Relaxed structures: R-3m Ba3V2O8(01-12) on Fm-3m Rb2O(110)

2 cells of Ba3V2O8(01-12) on 3 of Rb2O(110), with [01-1-1] along [1-1-2]; the film is strained by +4.8% and +1.0% in the plane and −1.9% along its normal. The learned potential PET-MAD placed the film on the substrate, for up to three pairs of terminations. DFT then relaxed up to 6 Å on each side of the interface, with the rest of the substrate held and the rest of the film rigid, and the same atoms of each slab alone.

The interface (24 Ba, 88 O, 48 Rb and 16 V atoms), relaxed in r2SCAN+rVV10:
176
Lattice="4.7417 6.7058 0 -9.4834 6.7058 0 0 0 50.4" pbc="T T F"
Rb 0.004 1.752 6.937
Rb -4.745 4.96 6.938
Rb -0.004 4.96 6.938
Rb -4.737 8.457 6.937
Rb 0.004 8.457 6.937
Rb -4.745 11.666 6.938
O -2.38 3.351 7.301
O 2.362 3.351 7.301
O -2.38 10.057 7.301
O -4.747 6.706 9.25
O -0.006 6.706 9.25
O 4.736 6.706 9.25
Rb -7.115 5.045 9.433
Rb -2.374 5.045 9.433
Rb 2.368 5.045 9.433
Rb -7.112 8.366 9.437
Rb -2.371 8.366 9.437
Rb 2.371 8.366 9.437
Rb 0 1.676 11.812
O -2.371 3.353 11.812
O 2.371 3.353 11.812
Rb -4.742 5.029 11.812
Rb 0 5.029 11.812
Rb -4.742 8.382 11.812
Rb 0 8.382 11.812
O -2.371 10.059 11.812
Rb -4.742 11.735 11.812
O 0 0 14.183
Rb -2.371 1.676 14.183
Rb -7.113 5.029 14.183
Rb -2.371 5.029 14.183
Rb 2.371 5.029 14.183
O -4.742 6.706 14.183
O 0 6.706 14.183
Rb -7.113 8.382 14.183
Rb -2.371 8.382 14.183
Rb 0 1.676 16.553
O -2.371 3.353 16.553
O 2.371 3.353 16.553
Rb -4.742 5.029 16.553
Rb 0 5.029 16.553
Rb -4.742 8.382 16.553
Rb 0 8.382 16.553
O -2.371 10.059 16.553
Rb -4.742 11.735 16.553
O 0 0 18.924
Rb -2.371 1.676 18.924
Rb -7.113 5.029 18.924
Rb -2.371 5.029 18.924
Rb 2.371 5.029 18.924
O -4.742 6.706 18.924
O 0 6.706 18.924
Rb -7.113 8.382 18.924
Rb -2.371 8.382 18.924
O -2.313 3.273 21.142
Rb -0.058 8.459 21.095
Rb -0.067 5.027 21.241
O -7.001 10.155 21.337
Rb -4.846 11.826 21.255
Rb -4.842 8.425 21.392
Rb 0.179 1.782 21.51
O -2.555 10.034 21.461
Rb -4.231 5.035 21.709
O 0.08 6.783 23.221
Rb -2.612 1.847 23.49
Rb -7.27 5.26 23.504
Rb -2.167 8.207 23.723
Rb 2.307 5.252 23.784
O -0.141 0.252 23.934
O -4.136 6.164 24.305
Rb -0.949 5.304 25.183
Rb -5.467 8.344 25.309
O -2.496 2.684 26.049
Ba 0.158 1.005 26.082
O -7.097 5.97 26.091
O -3.221 10.008 26.128
Ba -4.409 4.902 26.212
O 1.239 6.773 26.418
V -3.078 11.465 27.031
V 1.624 8.26 27.158
O -4.55 12.124 27.645
O -7.028 8.897 27.75
O -2.327 5.574 27.821
O -0.074 3.818 27.857
O -4.782 7.154 27.874
O 0.327 8.993 28.038
Ba 2.329 4.952 28.18
Ba -2.297 8.263 28.186
O 2.832 7.802 28.31
O -2.045 11.095 28.354
V -1.111 4.809 28.775
V -5.855 8.156 28.765
O -0.141 5.992 29.55
O -4.909 9.34 29.563
Ba 0.215 1.717 29.791
Ba -4.538 4.994 29.821
O -6.668 7.181 29.931
O -1.881 3.829 29.964
O 3.292 5.917 30.432
O -1.46 9.289 30.448
Ba 1.217 8.117 30.563
Ba -3.558 11.458 30.551
O 1.668 3.668 30.822
O -3.065 7.015 30.816
V 2.541 4.91 31.596
V -2.201 8.262 31.596
O -1.269 1.945 32.249
O -3.752 3.728 32.245
O -6.011 5.298 32.249
O -8.494 7.081 32.245
Ba -1.116 4.786 32.428
Ba -5.858 8.139 32.428
O 1.519 5.833 32.617
O -0.96 7.627 32.603
O -3.223 9.186 32.617
O -5.702 10.98 32.603
V -0.031 1.308 33.26
V -4.772 4.661 33.26
O 0.883 2.555 34.001
O -3.858 5.907 34.001
Ba 1.297 8.183 34.262
Ba -3.445 11.536 34.262
O 3.971 7.008 34.438
O -0.771 10.361 34.438
O -0.372 5.79 34.844
O -5.114 9.143 34.844
Ba 2.308 4.607 35.019
Ba -2.434 7.96 35.019
O -2.014 3.528 35.279
O -6.755 6.881 35.279
V -1.107 4.779 36.021
V -5.849 8.132 36.021
O 2.083 6.95 36.671
O -0.176 8.521 36.674
O -2.659 10.303 36.671
O -4.918 11.873 36.674
Ba -0.023 1.303 36.853
Ba -4.765 4.656 36.853
O 0.133 4.144 37.028
O -2.13 5.703 37.042
O -4.609 7.497 37.028
O -6.871 9.056 37.042
V 1.063 7.883 37.685
V -3.679 11.236 37.685
O -2.801 2.432 38.422
O -7.542 5.785 38.422
Ba 2.367 4.681 38.753
Ba -2.374 8.034 38.753
O 0.356 6.871 38.879
O -4.386 10.224 38.879
O 0.655 2.26 39.303
O -4.087 5.612 39.303
Ba -1.363 4.439 39.396
Ba -6.105 7.792 39.396
O 3.808 6.732 39.76
O -0.933 10.085 39.76
V -0.043 1.273 40.527
V -4.784 4.626 40.527
O 0.821 4.996 41.182
O -1.568 6.662 41.209
Ba 1.083 7.886 41.185
O -3.921 8.349 41.182
O -6.309 10.015 41.209
Ba -3.658 11.239 41.185
O -1.123 2.291 41.406
O -3.469 3.941 41.404
O -5.865 5.644 41.406
O -8.211 7.294 41.404
V 2.136 4.362 42.167
V -2.606 7.715 42.167
O 3.054 5.657 42.66
O -1.688 9.01 42.66
Ba -1.268 4.527 42.843
Ba -6.01 7.88 42.843
O 1.453 3.478 43.44
O -3.288 6.831 43.44

The strained slab of R-3m Ba3V2O8(01-12) alone (24 Ba, 64 O and 16 V atoms), relaxed in r2SCAN+rVV10:
104
Lattice="4.7417 6.7058 0 -9.4834 6.7058 0 0 0 30.72" pbc="T T F"
O -2.331 2.345 6.543
O -7.102 5.733 6.556
Ba 0.164 1.535 7.137
Ba -4.597 4.893 7.141
O 1.022 6.75 7.307
O -3.723 10.119 7.309
V 1.59 8.252 7.788
V -3.158 11.617 7.8
O 0.345 9.271 8.512
O -4.399 12.623 8.546
O -0.087 3.744 8.629
O -2.435 5.504 8.592
O -4.824 7.102 8.628
O -7.173 8.859 8.598
Ba 2.374 4.978 8.831
Ba -2.362 8.331 8.826
O 2.802 7.86 8.986
O -1.932 11.218 8.981
V -1.14 4.799 9.489
V -5.877 8.154 9.493
O -0.185 6.009 10.238
O -4.923 9.363 10.244
Ba 0.215 1.683 10.621
Ba -4.525 5.037 10.623
O -1.876 3.846 10.72
O -6.611 7.197 10.721
O 3.262 5.931 11.146
O -1.479 9.281 11.143
Ba 1.204 8.126 11.243
Ba -3.539 11.482 11.245
O 1.655 3.67 11.596
O -3.086 7.022 11.598
V 2.537 4.924 12.333
V -2.205 8.277 12.333
O -1.273 1.96 12.986
O -3.756 3.742 12.982
O -6.015 5.312 12.986
O -8.498 7.095 12.982
Ba -1.12 4.801 13.165
Ba -5.862 8.153 13.165
O -0.964 7.642 13.34
O -5.706 10.995 13.34
O 1.515 5.848 13.354
O -3.227 9.201 13.354
V -0.035 1.322 13.997
V -4.777 4.675 13.997
O 0.879 2.569 14.738
O -3.862 5.922 14.738
Ba 1.293 8.198 14.999
Ba -3.449 11.551 14.999
O 3.967 7.022 15.175
O -0.775 10.375 15.175
O -0.376 5.805 15.581
O -5.118 9.158 15.581
Ba 2.304 4.621 15.756
Ba -2.438 7.974 15.756
O -2.018 3.542 16.016
O -6.76 6.895 16.016
V -1.112 4.793 16.758
V -5.853 8.146 16.758
O 2.079 6.965 17.407
O -0.18 8.535 17.411
O -2.663 10.317 17.407
O -4.922 11.888 17.411
Ba -0.027 1.317 17.59
Ba -4.769 4.67 17.59
O 0.129 4.158 17.765
O -2.134 5.717 17.779
O -4.613 7.511 17.765
O -6.875 9.07 17.779
V 1.058 7.897 18.422
V -3.683 11.25 18.422
O -2.805 2.447 19.159
O -7.546 5.8 19.159
Ba 2.363 4.695 19.49
Ba -2.379 8.048 19.49
O 0.352 6.885 19.616
O -4.39 10.238 19.616
O 0.651 2.274 20.04
O -4.091 5.627 20.04
Ba -1.367 4.454 20.133
Ba -6.109 7.807 20.133
O 3.804 6.747 20.497
O -0.937 10.1 20.497
V -0.047 1.287 21.264
V -4.788 4.64 21.264
O 0.817 5.01 21.919
O -1.572 6.677 21.946
Ba 1.079 7.9 21.922
O -3.925 8.363 21.919
O -6.314 10.03 21.946
Ba -3.662 11.253 21.922
O -1.128 2.305 22.143
O -3.473 3.955 22.141
O -5.869 5.658 22.143
O -8.215 7.308 22.141
V 2.131 4.376 22.904
V -2.61 7.729 22.904
O 3.05 5.672 23.397
O -1.692 9.024 23.397
Ba -1.273 4.542 23.58
Ba -6.014 7.895 23.58
O 1.449 3.493 24.177
O -3.292 6.845 24.177
